Relaxed structures from a DFT study of gaseous BMe(OEt); name: ethoxo(methyl)boron

They can include metastable forms and fragments. An ion may have rearranged or come apart. Learned potentials proposed many of the starting structures.

The neutral form of BMe(OEt) (1 B, 3 C, 8 H and 1 O atoms, doublet), relaxed in ωB97X-D3(BJ):
13
pbc="F F F"
B 0.074 0.443 -1.19
C -0.898 1.238 -2.131
H -0.328 1.827 -2.868
H -1.562 1.916 -1.567
H -1.519 0.537 -2.713
C 0.17 -1.329 1.672
C 0.941 -0.214 0.992
O 0.068 0.546 0.142
H 0.827 -1.877 2.366
H -0.679 -0.923 2.243
H -0.22 -2.041 0.928
H 1.775 -0.614 0.393
H 1.351 0.492 1.732

The cation of BMe(OEt) (1 B, 3 C, 8 H and 1 O atoms, charge +1, singlet), relaxed in ωB97X-D3(BJ):
13
pbc="F F F"
B -0.301 -0.569 1.126
C -0.691 -0.658 2.582
H -1.613 -1.254 2.688
H -0.867 0.351 2.987
H 0.116 -1.14 3.158
C 0.476 1.165 -1.776
C 0.395 -0.308 -1.477
O 0.014 -0.508 -0.052
H 1.246 1.661 -1.167
H -0.495 1.662 -1.632
H 0.758 1.272 -2.834
H -0.389 -0.836 -2.034
H 1.352 -0.837 -1.569

The anion of BMe(OEt) (1 B, 3 C, 8 H and 1 O atoms, charge -1, singlet), relaxed in ωB97X-D3(BJ):
13
pbc="F F F"
B -0.439 -0.47 1.241
C 0.269 0.183 2.539
H -0.393 0.263 3.414
H 0.698 1.184 2.314
H 1.113 -0.482 2.821
C -0.393 0.487 -2.01
C 0.062 -0.68 -1.142
O 0.415 -0.24 0.151
H 0.385 1.267 -2.06
H -1.301 0.936 -1.575
H -0.621 0.15 -3.037
H -0.744 -1.432 -1.061
H 0.949 -1.166 -1.595
